Relaxed structures: amorphous SiO2/HfO2 with an oxide layer of 75% Yb and 25% Ca

Each slab has the added oxide between SiO2 below and HfO2 above. Learned potentials melted, quenched and relaxed it. DFT then relaxed only its middle, for up to 12 steps.

A slab (Ca2Hf24O107Si24Yb6), relaxed in r2SCAN:
163
Lattice="10.5 0 0 0 10.5 0 0 0 29" pbc="T T F"
O 4.816 9.271 5.26
O 5.303 1.534 5.386
O 2.946 6.941 5.483
O 7.318 10.379 5.471
O 1.127 8.597 5.574
O 5.71 4.229 5.687
Si 5.718 0.02 5.834
O 1.994 0.681 5.904
O 5.503 6.865 5.968
Si 4.252 7.87 5.976
O 0.053 6.23 6.05
O 3.381 3.003 6.234
O 7.854 5.862 6.186
Si 1.434 7.113 6.169
O 9.991 10.393 6.177
O 0.699 2.908 6.344
Si 5.011 2.874 6.268
Si 1.025 9.971 6.403
Si 8.499 0.38 6.483
O 8.59 2.023 6.461
Si 6.28 5.552 6.475
Si 2.096 2.129 6.66
Si 9.253 5.872 7.018
Si 9.8 2.844 7.191
O 3.852 8.416 7.443
O 5.594 0.103 7.457
O 9.397 4.352 7.557
O 5.571 2.79 7.813
O 1.685 7.072 7.789
O 1.512 9.627 7.933
O 8.112 10.235 7.926
O 6.005 5.307 8.076
O 2.183 1.842 8.264
O 9.069 6.907 8.282
Si 2.499 8.381 8.324
O 10.091 1.973 8.527
Si 6.66 10.375 8.639
Si 5.738 3.947 8.952
O 6.278 8.916 9.171
Si 0.999 1.709 9.384
O 4.239 3.818 9.728
Si 9.337 7.149 9.851
O 10.395 8.368 9.921
O 2.886 8.472 9.86
O 6.773 0.873 9.951
O 6.773 4.054 10.194
O 0.903 0.356 10.265
O 1.63 2.829 10.426
O 7.894 7.438 10.545
Si 6.522 8.25 10.604
Si 3.279 2.946 10.742
O 9.92 5.901 10.684
O 8.987 10.323 10.75
O 5.16 7.492 10.92
Si 10.463 9.673 10.892
O 3.872 1.552 11.201
Si 3.609 7.867 11.16
Si 7.551 0.238 11.257
O 2.911 6.415 11.444
O 6.682 9.434 11.721
Si 6.625 4.496 11.773
O 9.704 3.541 11.904
Si 9.469 5.111 12.047
O 2.996 3.881 12.129
O 5.244 5.25 12.116
O 7.864 5.388 12.285
Si 3.676 5.344 12.428
O 3.342 8.812 12.426
O 0.237 9.183 12.39
O 6.527 3.171 12.642
O 7.834 0.987 12.67
Yb 3.601 0.364 12.924
Yb 0.89 3.096 13.034
O 1.781 1.256 13.315
O 10.363 5.642 13.332
Si 6.782 1.89 13.522
Ca 1.545 7.575 13.458
O 5.414 1.104 13.769
O 3.273 5.86 13.876
Ca 9.447 9.877 14.165
O 10.062 1.667 14.504
O 7.203 2.212 15.044
O 1.585 3.389 15.086
O 3.391 0.826 15.324
O 0.994 9.724 15.306
Hf 1.477 1.255 15.383
O 8.831 7.861 15.4
Yb 9.742 5.95 15.504
Yb 2.741 5.022 15.711
O 1.214 6.811 15.74
Yb 5.111 1.804 15.878
Hf 8.967 2.037 16.106
O 4.555 3.836 16.15
O 8.932 4.036 16.163
O 8.391 0.009 16.289
O 3.523 8.222 16.488
Hf 1.613 8.565 16.822
O 0.281 1.445 17.117
Hf 8.303 8.712 17.083
O 5.726 0.537 17.478
O 6.38 8.319 17.513
O 9.524 6.164 17.633
O 3.104 5.482 17.746
O 6.379 5.588 17.838
Hf 4.598 9.248 17.769
O 2.739 10.217 17.872
O 10.101 9.256 17.968
Hf 4.729 4.284 18.122
O 8.507 2.113 18.203
Yb 8.114 4.351 18.152
O 3.512 2.673 18.445
O 6.28 3.135 18.747
O 1.411 7.776 18.713
Hf 9.9 0.595 18.779
Hf 6.547 1.263 19.202
O 8.204 7.96 19.16
Hf 2.924 1.085 19.314
Hf 6.451 6.965 19.268
Hf 10.013 6.97 19.336
O 4.5 7.922 19.251
Hf 2.837 6.547 19.382
O 8.12 0.15 19.747
O 4.723 0.258 19.776
O 1.067 0.488 19.826
O 4.638 5.425 19.855
O 8.202 5.548 19.871
O 1.081 5.59 19.877
O 2.896 1.479 21.441
O 6.391 1.476 21.442
O 9.896 1.475 21.447
O 2.898 6.729 21.448
O 6.393 6.726 21.451
O 9.893 6.725 21.451
O 2.89 4.202 21.643
O 6.392 4.201 21.642
O 9.896 4.198 21.642
O 6.394 9.448 21.641
O 9.893 9.45 21.638
O 2.892 9.454 21.646
Hf 1.142 0.065 21.927
Hf 4.644 0.063 21.929
Hf 8.143 0.064 21.928
Hf 1.143 5.314 21.935
Hf 4.642 5.316 21.936
Hf 8.145 5.315 21.933
Hf 2.893 2.726 23.028
Hf 6.391 2.728 23.026
Hf 9.894 2.729 23.029
Hf 2.893 7.979 23.032
Hf 6.394 7.977 23.033
Hf 9.894 7.981 23.03
O 1.151 1.433 23.401
O 4.645 1.433 23.4
O 8.136 1.436 23.398
O 1.149 6.686 23.404
O 4.644 6.683 23.41
O 8.145 6.685 23.406
O 1.141 3.873 23.461
O 4.639 3.873 23.456
O 8.145 3.875 23.453
O 1.139 9.126 23.455
O 4.644 9.123 23.454
O 8.144 9.127 23.454

A slab (Ca2Hf24O107Si24Yb6), relaxed in r2SCAN:
163
Lattice="10.5 0 0 0 10.5 0 0 0 29" pbc="T T F"
O 3.835 1.949 5.323
O 5.42 7.312 5.322
O 4.566 9.791 5.405
O 7.179 9.641 5.484
O 4.214 4.76 5.57
O 2.009 0.063 5.757
O 0.617 8.298 5.814
O 9.753 10.49 5.815
O 0.619 5.64 5.949
O 2.869 7.014 5.861
Si 5.799 8.831 5.888
Si 3.579 0.453 5.966
Si 4.319 6.324 6.065
O 7.817 1.751 6.173
Si 3.627 3.347 6.169
Si 8.202 0.136 6.295
O 2.006 3.444 6.347
Si 0.658 9.84 6.311
Si 1.352 7.005 6.41
O 9.778 3.491 6.457
Si 0.667 4.243 6.779
Si 8.435 2.931 7.157
O 3.978 0.544 7.544
O 5.976 8.555 7.481
O 4.425 3.103 7.565
O 7.401 4.099 7.68
O 4.625 6.351 7.668
O 0.725 9.852 7.92
O 8.092 10.269 7.89
O 1.272 7.04 8.043
Si 4.677 1.736 8.403
O 0.771 4.534 8.378
O 8.822 2.155 8.524
Si 5.634 7.336 8.494
O 6.238 1.427 8.727
O 9.25 5.857 8.787
Si 7.788 0.97 8.938
Si 0.364 6 8.931
O 6.863 6.361 8.944
Si 7.812 5.07 8.998
Si 0.837 9.651 9.51
O 4.705 7.835 9.687
O 3.889 1.971 9.785
O 2.16 8.809 9.895
O 9.828 9.109 9.994
O 1.041 0.584 10.272
O 7.732 4.137 10.34
O 0.799 6.318 10.434
O 8.468 0.726 10.468
O 6.798 9.579 10.616
Si 3.544 8.37 10.677
Si 8.458 9.541 10.806
O 4.24 9.735 11.277
Si 4.121 2.17 11.367
Yb 9.396 2.777 11.495
O 5.519 1.37 11.708
O 0.553 4.124 11.786
Si 0.186 5.708 11.807
O 9.131 6.049 11.809
Si 5.713 10.197 11.763
Si 1.373 0.739 11.866
O 4.319 3.72 11.855
O 3.224 7.357 11.854
O 2.735 1.687 12.1
O 6.642 6.405 12.091
O 8.55 8.582 12.095
Yb 6.452 4.334 12.289
Si 8.042 7.059 12.476
O 0.133 1.478 12.558
O 1.704 9.9 12.684
O 8.235 3.376 13.088
Yb 2.575 4.561 13.079
O 0.928 6.21 13.127
O 6.156 9.849 13.248
Yb 2.069 7.953 13.522
O 8.259 6.994 14.074
O 3.181 6.231 14.335
O 5.947 3.7 14.404
Ca 2.384 0.728 14.576
O 2.797 3.22 14.617
O 5.667 6.695 14.821
O 4.5 1.088 15.193
Yb 7.861 3.347 15.203
Si 7.204 6.864 15.281
Yb 6.145 10.316 15.301
O 2.059 9.074 15.358
Si 4.252 6.377 15.554
Hf 4.5 3.047 15.666
O 7.457 1.358 15.871
O 7.197 8.353 15.969
O 7.703 5.499 16.053
O 4.223 4.976 16.314
O 3.802 7.474 16.662
Hf 2.225 8.653 17.279
O 3.498 2.814 17.48
O 6.065 3.249 17.542
O 8.541 3.289 17.481
Ca 2.15 4.838 17.465
O 0.835 2.956 17.616
O 1.113 6.939 17.629
O 6.003 10.248 17.59
O 3.348 10.405 17.59
O 0.857 10.346 17.67
O 6.093 6.672 17.866
Hf 7.425 1.464 17.971
Hf 7.205 8.471 17.989
Hf 7.409 5.035 18.094
O 8.471 10.018 18.149
Hf 2.142 1.455 18.168
O 8.644 7.164 18.268
Hf 10.036 3.269 19.112
O 3.675 5.023 19.128
O 3.523 8.403 19.123
Hf 4.721 3.24 19.163
Hf 10.347 6.642 19.181
Hf 4.644 6.734 19.237
Hf 4.644 10.23 19.162
Hf 10.109 10.337 19.226
O 8.901 1.594 19.346
O 8.944 4.974 19.33
O 3.572 1.487 19.609
O 6.106 1.49 19.573
O 0.89 4.919 19.632
O 0.855 1.47 19.732
O 6.145 4.852 19.691
O 0.492 8.524 19.704
O 6.067 8.555 19.685
O 4.901 3.233 21.317
O 10.155 3.217 21.319
O 4.904 6.723 21.317
O 10.159 6.72 21.32
O 4.902 10.221 21.31
O 10.152 10.226 21.313
O 2.179 3.227 21.517
O 7.429 3.227 21.512
O 2.182 6.724 21.513
O 7.434 6.721 21.507
O 2.179 10.226 21.505
O 7.426 10.222 21.516
Hf 1.064 1.475 21.799
Hf 6.317 1.475 21.799
Hf 1.066 4.975 21.805
Hf 6.313 4.975 21.802
Hf 1.067 8.475 21.797
Hf 6.315 8.47 21.798
Hf 3.65 3.226 22.903
Hf 8.9 3.222 22.901
Hf 3.651 6.725 22.903
Hf 8.899 6.721 22.9
Hf 3.65 10.225 22.893
Hf 8.902 10.222 22.898
O 2.503 1.473 23.324
O 4.942 1.476 23.265
O 7.753 1.476 23.326
O 10.193 1.47 23.273
O 2.502 4.978 23.334
O 4.944 4.978 23.277
O 7.752 4.975 23.328
O 10.193 4.971 23.274
O 2.503 8.479 23.324
O 4.944 8.475 23.27
O 7.753 8.468 23.326
O 10.194 8.477 23.267

A slab (Ca2Hf24O107Si24Yb6), relaxed in r2SCAN:
163
Lattice="10.5 0 0 0 10.5 0 0 0 29" pbc="T T F"
O 3.696 0.195 5.301
O 1.957 2.213 5.338
O 0.95 10.071 5.387
O 6.264 9.827 5.501
O 7.103 7.134 5.674
O 8.821 9.131 5.684
Si 2.177 0.62 5.761
O 6.562 4.452 5.769
O 9.173 5.46 5.764
O 1.336 4.87 5.855
O 0.394 7.495 6.016
O 3.919 3.954 6.113
Si 7.304 8.705 6.129
Si 5.102 0.3 6.157
Si 2.313 3.588 6.205
Si 7.601 5.665 6.211
Si 10.387 9.056 6.172
O 5.554 1.892 6.277
Si 0.138 5.901 6.365
Si 5.445 3.518 6.571
O 2.238 0.575 7.369
O 4.855 10.169 7.641
O 6.982 8.707 7.742
O 10.259 9.547 7.714
O 2.057 3.175 7.752
O 7.612 5.646 7.833
O 0.058 5.784 7.98
O 5.776 3.847 8.161
Si 1.889 1.726 8.437
O 4.657 7.613 8.546
Si 5.565 8.991 8.507
O 0.335 1.472 8.833
O 1.948 7.288 8.783
Si 6.919 4.729 8.965
Si 10.296 10.442 9.043
Si 0.615 6.502 9.315
Si 3.389 7.248 9.502
O 2.955 1.764 9.653
O 8.854 0.119 9.764
O 7.72 3.753 9.929
O 5.986 5.692 9.878
O 10.032 7.53 9.955
O 5.779 9.376 10.09
O 0.908 9.911 10.158
O 3.5 5.817 10.271
O 1.018 5.559 10.588
O 3.402 8.418 10.65
O 7.897 6.695 11.123
Si 3.174 2.214 11.199
Si 9.201 7.575 11.337
Si 4.843 8.776 11.286
Si 8.762 0.115 11.392
Si 2.431 5.25 11.382
Si 6.416 6.138 11.354
O 2.404 3.62 11.567
O 4.684 2.442 11.682
Yb 6.838 2.911 11.662
Si 1.135 10.449 11.688
O 8.709 9.047 11.789
O 5.416 7.322 11.881
O 7.495 0.898 11.958
O 2.33 1.019 11.976
O 10.187 0.661 12.062
O 6.321 4.972 12.453
O 10.033 7.015 12.616
O 1.386 9.152 12.66
O 4.703 9.489 12.689
O 2.779 5.851 12.856
O 7.939 3.352 13.415
Yb 6.215 10.324 13.892
Yb 4.141 7.346 13.972
O 7.791 7.433 14.042
Si 9.377 7.21 14.107
Ca 4.44 3.685 14.162
Si 1.217 9.114 14.282
O 4.865 1.318 14.403
Yb 7.213 5.408 14.511
O 1.207 0.184 14.75
O 7.901 0.925 14.679
O 5.152 5.825 14.73
Si 7.828 2.532 14.792
Ca 0.579 4.22 14.831
O 10.22 8.524 14.753
O 9.531 5.806 14.888
O 2.43 8.351 15.061
O 5.569 8.771 15.259
O 6.481 3.259 15.449
Yb 3.252 0.832 15.476
O 2.479 2.943 15.453
O 9.29 2.83 15.556
Yb 9.819 0.555 15.752
O 8.318 9.987 16.986
O 3.783 9.809 17.061
O 4.137 1.861 17.246
O 0.638 4.321 17.202
O 7.666 4.567 17.236
Hf 5.708 8.39 17.178
O 0.566 9.657 17.221
O 0.41 1.747 17.271
O 4.168 4.359 17.265
O 4.041 7.227 17.291
O 7.57 7.406 17.313
O 0.594 7.162 17.36
O 7.655 2.014 17.47
Hf 2.453 3.252 17.523
Hf 5.945 3.249 17.58
Hf 2.305 8.413 17.584
Hf 9.34 3.259 17.691
Hf 9.412 8.425 17.694
O 5.935 9.928 18.505
Hf 4.118 0.514 18.758
Hf 7.695 0.507 18.761
Hf 0.639 5.754 18.795
Hf 4.153 5.801 18.783
Hf 7.578 5.908 18.774
Hf 0.63 0.494 18.856
O 2.384 4.689 18.985
O 5.908 4.665 19.032
O 9.383 4.709 19.073
O 2.348 9.853 19.066
O 2.355 1.91 19.151
O 5.808 1.889 19.229
O 2.366 7.177 19.236
O 5.817 7.17 19.193
O 9.4 9.828 19.196
O 9.398 1.914 19.283
O 9.329 7.166 19.264
O 0.606 0.758 20.897
O 4.103 0.758 20.896
O 7.608 0.759 20.896
O 0.608 6.008 20.895
O 4.111 6.009 20.896
O 7.612 6.009 20.893
O 0.611 3.286 21.094
O 4.112 3.286 21.096
O 7.613 3.287 21.093
O 0.611 8.536 21.09
O 4.111 8.537 21.09
O 7.609 8.536 21.088
Hf 2.36 2.174 21.382
Hf 5.863 2.176 21.381
Hf 9.361 2.174 21.382
Hf 2.361 7.425 21.378
Hf 5.86 7.425 21.376
Hf 9.36 7.424 21.375
Hf 0.611 4.76 22.482
Hf 4.112 4.76 22.483
Hf 7.613 4.764 22.48
Hf 0.609 10.011 22.48
Hf 4.109 10.012 22.481
Hf 7.609 10.009 22.48
O 5.863 6.057 22.85
O 2.358 0.806 22.855
O 5.857 0.807 22.852
O 9.359 0.807 22.857
O 2.36 3.614 22.91
O 5.864 3.616 22.907
O 9.362 3.617 22.907
O 2.361 6.056 22.851
O 9.36 6.06 22.853
O 2.36 8.865 22.903
O 5.86 8.865 22.904
O 9.358 8.866 22.9

A slab (Ca2Hf24O107Si24Yb6), relaxed in r2SCAN:
163
Lattice="10.5 0 0 0 10.5 0 0 0 29" pbc="T T F"
O 8.274 3.358 5.221
O 6.327 1.685 5.302
O 5.627 4.313 5.536
O 10.084 5.055 5.63
O 4.597 10.316 5.662
O 1.891 0.118 5.761
Si 6.782 3.162 5.793
O 0.167 2.249 5.935
Si 9.652 3.538 6.077
O 1.067 7.062 6.083
O 9.02 7.674 6.102
O 9.786 10.264 6.062
Si 5.993 0.391 6.23
O 7.184 9.766 6.164
O 3.271 8.268 6.302
O 3.303 5.57 6.377
Si 10.114 6.482 6.44
Si 3.222 9.884 6.382
Si 0.534 0.724 6.465
Si 8.67 9.215 6.593
Si 4.653 4.762 6.802
Si 2.508 6.942 6.794
O 6.888 3.154 7.421
O 4.352 3.371 7.638
O 9.363 3.619 7.66
O 5.704 0.952 7.754
O 5.41 5.811 7.768
O 3.261 10.345 7.934
O 9.987 6.098 8.032
O 0.81 0.624 8.094
Si 5.638 2.513 8.227
O 8.748 9.251 8.214
O 2.224 7.022 8.387
Si 9.175 4.836 8.699
O 6.569 7.898 8.712
Si 2.168 0.381 8.984
O 7.698 5.417 8.963
Si 6.348 6.304 8.968
Si 7.776 8.761 9.484
O 2.831 1.729 9.661
O 5.492 2.537 9.828
Si 2.349 6.543 9.9
O 9.624 4.283 10.143
O 1.511 5.202 10.134
O 3.886 6.198 10.144
O 1.641 9.942 10.157
O 8.713 7.912 10.521
O 6.964 9.768 10.492
Si 4.148 1.779 10.616
O 6.18 6.04 10.59
O 4.583 0.232 10.713
O 2.015 7.609 11.045
Si 0.291 4.854 11.131
Si 4.849 6.603 11.388
O 5.021 8.188 11.502
Si 1.682 9.115 11.541
Si 5.62 9.724 11.487
Ca 6.14 3.934 11.597
O 10.219 6.218 11.8
O 4.104 2.721 11.9
Si 9.501 7.655 11.936
O 0.112 8.92 12.106
O 0.681 3.798 12.242
O 4.665 5.585 12.607
O 2.587 9.726 12.668
O 5.681 10.206 12.997
O 7.662 3.714 13.125
O 8.798 7.764 13.366
Yb 9.701 3.071 13.569
Yb 3.512 3.987 13.666
O 10.381 1.208 14.001
Yb 3.919 10.418 14.223
Yb 10.035 9.619 14.261
Si 7.012 3.923 14.634
O 3.193 2.104 14.669
O 5.469 3.376 14.656
O 0.567 3.685 15.033
O 2.743 5.318 15.12
O 7.086 5.456 15.056
O 1.73 10.393 15.218
O 8.171 9.424 15.25
O 8.13 2.938 15.424
Yb 8.117 7.188 15.517
O 0.636 8.179 15.501
Hf 1.3 1.828 15.564
O 3.472 8.591 15.551
O 5.347 0.622 15.824
Si 1.974 8.972 15.998
Hf 1.088 5.277 16.252
Ca 4.252 6.458 16.431
Hf 4.537 2.422 16.526
O 9.775 6.309 16.556
Hf 6.838 10.023 16.597
O 10.251 1.759 16.774
O 6.445 7.859 16.817
Si 8.756 2.365 16.884
O 4.909 4.31 17.115
O 2.643 1.918 17.16
O 7.867 1.077 17.283
O 1.86 6.68 17.539
O 1.654 9.229 17.582
O 8.8 3.654 17.814
O 1.543 4.114 17.758
O 8.981 9.037 17.827
Hf 0.025 7.734 17.939
O 5.676 9.749 18.294
O 5.334 2.213 18.371
O 7.19 5.97 18.88
O 4.556 6.266 18.873
Hf 6.059 7.671 18.856
Hf 1.775 2.405 19.04
Hf 5.396 4.378 19.096
O 10.318 6.209 19.237
O 0.473 0.847 19.309
Hf 8.794 4.803 19.399
Yb 1.945 5.466 19.423
Hf 9.01 10.277 19.448
Hf 2.106 9.849 19.48
Hf 5.473 0.656 19.646
O 3.248 0.983 19.576
O 7.403 0.83 19.848
O 3.48 3.729 19.792
O 0.257 8.796 19.832
O 0.351 3.624 19.931
O 3.673 8.737 19.921
O 7.143 3.664 19.959
O 7.384 8.634 19.966
O 1.957 4.786 21.524
O 5.459 4.79 21.526
O 8.95 4.79 21.526
O 1.957 10.035 21.52
O 5.458 10.038 21.521
O 8.949 10.039 21.521
O 1.96 2.26 21.715
O 5.462 2.262 21.721
O 8.96 2.263 21.719
O 1.96 7.509 21.717
O 5.46 7.511 21.721
O 8.959 7.512 21.719
Hf 0.21 3.375 22.007
Hf 3.71 3.375 22.006
Hf 7.21 3.38 22.01
Hf 0.21 8.623 22.003
Hf 3.712 8.624 22.004
Hf 7.209 8.629 22.007
Hf 1.96 0.787 23.102
Hf 5.461 0.789 23.106
Hf 8.959 0.79 23.105
Hf 1.96 6.038 23.107
Hf 5.461 6.039 23.111
Hf 8.958 6.04 23.11
O 0.211 1.935 23.532
O 3.709 1.934 23.532
O 7.211 1.937 23.533
O 0.209 4.744 23.478
O 3.71 4.744 23.48
O 7.208 4.746 23.488
O 0.211 7.186 23.532
O 3.709 7.186 23.534
O 7.211 7.188 23.535
O 0.207 9.994 23.472
O 3.709 9.993 23.475
O 7.208 9.995 23.483

A slab (Ca2Hf24O107Si24Yb6), relaxed in r2SCAN:
163
Lattice="10.5 0 0 0 10.5 0 0 0 29" pbc="T T F"
O 10.432 10.447 5.201
O 2.629 0.649 5.301
O 0.204 5.222 5.299
O 7.85 9.579 5.324
O 2.8 4.302 5.418
O 0.784 2.546 5.479
O 5.471 4.987 5.53
O 8.093 5.905 5.489
O 6.049 7.687 5.683
O 9.876 7.841 5.652
O 5.212 10.276 5.697
Si 1.084 0.961 5.782
Si 1.238 4.073 5.88
Si 9.383 9.387 5.894
O 4.524 2.376 6.014
Si 6.55 6.152 5.997
Si 9.622 6.257 5.999
Si 4.257 4.004 6.113
Si 6.425 9.243 6.081
Si 4.026 0.804 6.17
O 1.032 0.646 7.37
O 1.184 4.244 7.492
O 9.28 9.691 7.499
O 6.723 6.075 7.591
O 9.85 6.064 7.618
O 3.598 0.367 7.703
O 4.113 4.438 7.671
O 6.734 9.429 7.684
Si 8.024 10.09 8.447
Si 2.177 0.593 8.492
O 7.815 1.216 8.538
Si 0.467 5.274 8.512
O 5.628 2.714 8.817
Si 4.689 4.018 9.098
Si 6.57 6.255 9.147
O 2.458 1.905 9.398
Si 7.015 2.248 9.46
O 1.118 6.42 9.525
O 10.342 4.262 9.597
O 5.621 7.486 9.592
O 1.764 9.997 9.643
O 7.91 3.552 9.746
O 5.769 5.014 9.824
O 8.019 6.576 9.776
O 8.283 9.31 9.854
O 3.429 4.143 10.1
Si 9.312 3.552 10.577
Si 8.346 7.899 10.675
O 6.637 1.466 10.791
O 9.569 1.96 10.833
Si 2.84 2.721 10.786
Si 0.832 6.94 11.066
Si 5.519 7.784 11.179
O 4.742 9.181 11.193
O 9.819 7.566 11.25
Si 1.658 9.856 11.263
O 1.794 8.23 11.511
O 1.504 2.945 11.616
O 4.122 2.387 11.681
O 7.086 7.962 11.756
O 0.281 10.415 11.921
O 9.162 4.279 12.012
O 4.753 6.7 12.103
O 2.838 0.034 12.156
Si 9.718 1.119 12.211
O 1.294 5.934 12.239
Si 6.852 1.215 12.331
Ca 5.002 4.307 12.347
O 8.256 0.408 12.545
Si 4.325 9.984 12.525
O 5.606 0.388 12.885
O 6.967 2.595 13.237
Yb 0.914 3.964 13.292
Yb 3.021 6.822 13.383
O 9.968 2.053 13.508
Hf 8.153 4.288 13.817
O 6.873 5.693 13.797
O 4.215 8.983 13.826
O 3.147 4.611 13.912
O 9.827 5.069 14.486
Yb 6.177 7.619 14.7
O 4.771 1.81 14.896
O 1.516 2.807 14.995
O 1.629 7.247 15.111
O 6.635 9.829 15.126
O 4.304 6.673 15.183
O 1.991 9.976 15.325
Ca 0.292 1.063 15.444
Yb 6.863 1.567 15.394
Hf 3.361 3.094 15.383
O 7.677 3.649 15.776
Yb 4.251 10.355 15.764
Yb 9.893 6.564 15.893
Si 1.672 8.609 16.035
O 7.978 7.721 16.052
Hf 3.053 6.175 16.63
O 8.456 0.713 16.722
O 3.089 1.518 16.778
O 0.209 8.48 16.762
O 3.886 4.349 16.886
O 1.223 5.268 16.921
O 5.442 8.445 16.95
Hf 7.286 9.398 17.043
O 5.853 0.603 17.055
O 2.779 8.25 17.191
O 0.486 1.076 17.674
Hf 7.713 4.308 17.706
O 9.212 5.721 17.723
O 6.096 3.148 18.03
O 9.207 3.206 18.397
Hf 2.292 1.23 18.509
O 3.917 6.372 18.478
Hf 9.195 1.075 18.588
Hf 0.274 4.623 18.571
O 8.884 9.426 18.605
Hf 4.473 8.431 18.679
O 3.803 10.325 18.739
Hf 4.75 4.475 18.817
Hf 0.018 8.337 18.778
Hf 5.519 1.302 18.874
O 6.574 5.53 18.911
O 3.914 2.599 19.209
O 1.337 2.973 19.204
O 0.87 6.494 19.224
O 6.201 9.575 19.174
O 1.237 9.741 19.276
O 7.432 1.386 19.439
O 5.053 7.952 20.666
O 10.302 0.997 20.811
O 10.416 4.616 20.787
O 5.066 4.776 20.836
O 2.391 8.059 20.931
O 10.346 8.102 20.89
O 5.203 1.093 20.988
O 2.468 4.597 20.99
O 2.408 0.941 21.076
Hf 1.568 2.805 21.218
Hf 1.361 6.259 21.236
Hf 6.395 9.754 21.224
O 7.663 4.298 21.28
Hf 1.28 9.755 21.3
Hf 6.604 6.124 21.407
O 7.639 8.15 21.451
O 7.714 0.665 21.876
Hf 3.878 8.032 22.345
Hf 6.515 2.603 22.366
Hf 9.242 4.483 22.464
Hf 3.997 4.733 22.499
Hf 9.3 7.825 22.502
Hf 3.93 0.846 22.598
Hf 9.475 1.146 22.597
O 0.238 2.809 22.743
O 3.154 2.81 22.668
O 0.048 6.235 22.806
O 2.735 6.35 22.834
O 5.226 6.562 22.781
O 5.173 9.569 22.794
O 8.108 6.175 22.925
O 2.623 9.692 22.907
O 10.146 9.72 22.95
O 8.325 2.755 23.306
O 5.686 4.088 23.285
O 5.456 1.536 23.605

A slab (Ca2Hf24O107Si24Yb6), relaxed in r2SCAN:
163
Lattice="10.5 0 0 0 10.5 0 0 0 29" pbc="T T F"
O 8.019 7.15 5.214
O 6.321 9.27 5.319
O 5.318 6.712 5.465
O 4.869 4.063 5.606
O 8.17 0.663 5.669
O 5.598 1.404 5.841
Si 6.573 7.713 5.792
O 0.346 6.641 5.861
O 3.066 2.214 6.019
Si 6.651 0.181 6.106
O 2.818 5.676 6.112
Si 4.449 5.534 6.206
O 0.367 1.914 6.257
Si 4.62 2.615 6.339
Si 9.285 6.987 6.252
O 8.524 3.012 6.438
Si 9.27 1.555 6.534
O 1.88 10.378 6.584
Si 1.857 1.486 6.816
Si 1.638 6.504 6.863
O 9.398 8.479 6.904
O 8.886 5.684 7.135
O 2.342 7.92 7.183
O 6.735 7.722 7.411
Si 8.494 4.187 7.551
O 6.513 10.289 7.704
O 4.791 5.529 7.801
Si 1.972 9.331 7.817
O 9.37 0.597 7.857
O 4.869 2.918 7.94
Si 9.541 9.507 8.161
O 7.057 4.287 8.251
O 1.124 5.967 8.329
O 2.27 1.735 8.404
Si 6.81 8.898 8.521
O 9.59 3.572 8.579
Si 5.484 4.293 8.596
O 0.569 9.319 8.654
O 3.149 9.835 8.809
O 8.335 9.035 9.136
Si 2.945 0.804 9.581
O 5.902 8.664 9.823
Si 1.376 5.718 9.906
O 2.734 4.883 10.139
Si 9.488 3.9 10.183
O 5.282 4.45 10.159
O 4.219 1.204 10.417
O 8.38 5.041 10.533
O 1.64 0.748 10.588
O 0.335 4.694 10.674
O 4.239 6.878 10.702
O 1.367 7.097 10.733
Si 4.096 5.293 10.845
O 9.273 2.579 11.087
Si 5.482 7.833 11.138
O 6.604 6.728 11.586
Si 7.616 5.509 11.887
Si 1.514 0.343 12.118
O 6.844 4.117 12.316
Si 1.497 7.68 12.263
O 1.714 9.255 12.26
Ca 4.859 0.672 12.43
O 4.235 4.773 12.401
O 5.072 8.745 12.398
Si 9.367 1.949 12.594
O 0.058 0.842 12.656
O 7.997 1.112 12.965
O 0.133 7.333 13.036
O 2.623 1.008 13.096
O 8.532 5.894 13.133
O 2.623 6.878 13.083
Si 5.512 4.015 13.165
O 7.683 8.829 13.293
Yb 0.083 5.15 13.42
O 9.703 3.153 13.633
O 5.07 2.603 13.745
O 1.934 4.301 13.938
Si 7.719 10.324 13.948
Hf 3.466 5.618 14.401
Yb 9.077 7.69 14.447
Yb 5.697 8.327 14.427
O 5.494 4.984 14.482
Yb 2.061 2.316 14.627
O 6.215 10.395 14.578
O 8.979 10.143 14.978
O 10.115 5.762 15.443
O 4.098 7.189 15.545
O 7.202 7.287 15.627
O 0.41 1.587 15.749
O 3.561 1.739 15.966
Yb 5.168 3.231 15.96
Ca 9.323 3.328 15.988
O 3.404 4.588 16.113
O 10.412 8.307 16.2
O 7.213 2.335 16.412
Hf 10.321 10.367 16.453
Hf 10.268 6.632 17.339
Hf 7.029 6.464 17.386
O 5.62 4.932 17.483
O 8.638 5.154 17.524
Yb 3.702 6.312 17.539
O 1.713 10.312 17.527
O 8.758 0.11 17.722
O 5.209 10.386 17.693
Hf 3.361 1.105 17.798
O 1.53 5.752 17.78
Hf 6.872 1.181 17.944
O 5.064 2.364 18.119
O 8.418 7.633 18.211
O 10.322 3.225 18.345
O 5.608 7.498 18.278
O 2.453 2.55 18.675
O 0.196 8.068 18.876
O 3.249 8.068 18.886
Hf 1.522 4.192 19.102
Hf 5.03 9.119 19.215
O 7.289 2.652 19.259
Hf 5.434 3.984 19.264
Hf 8.792 4.068 19.256
Hf 1.692 9.263 19.261
Hf 8.92 9.254 19.272
O 3.612 4.995 19.542
O 6.987 10.152 19.645
O 3.47 0.007 19.713
O 6.995 5.234 19.733
O 10.369 5.289 19.815
O 10.491 10.429 19.805
O 1.734 4.012 21.364
O 5.23 4.013 21.367
O 8.739 4.016 21.367
O 1.729 9.263 21.359
O 5.239 9.264 21.36
O 8.734 9.265 21.36
O 1.738 1.291 21.547
O 5.233 1.292 21.553
O 8.735 1.291 21.553
O 1.735 6.537 21.557
O 5.234 6.54 21.555
O 8.733 6.54 21.555
Hf 3.484 0.174 21.838
Hf 6.984 0.174 21.841
Hf 10.486 0.172 21.84
Hf 3.484 5.42 21.85
Hf 6.983 5.424 21.847
Hf 10.484 5.421 21.849
Hf 1.737 2.756 22.945
Hf 5.233 2.756 22.948
Hf 8.737 2.757 22.946
Hf 1.734 8.007 22.944
Hf 5.235 8.008 22.944
Hf 8.734 8.011 22.944
O 3.48 4.047 23.323
O 10.489 4.049 23.324
O 6.984 4.05 23.318
O 3.482 9.298 23.306
O 6.986 9.303 23.316
O 10.483 9.301 23.315
O 3.484 1.604 23.373
O 6.984 1.61 23.369
O 10.488 1.607 23.366
O 3.486 6.857 23.375
O 6.983 6.86 23.373
O 10.482 6.859 23.372
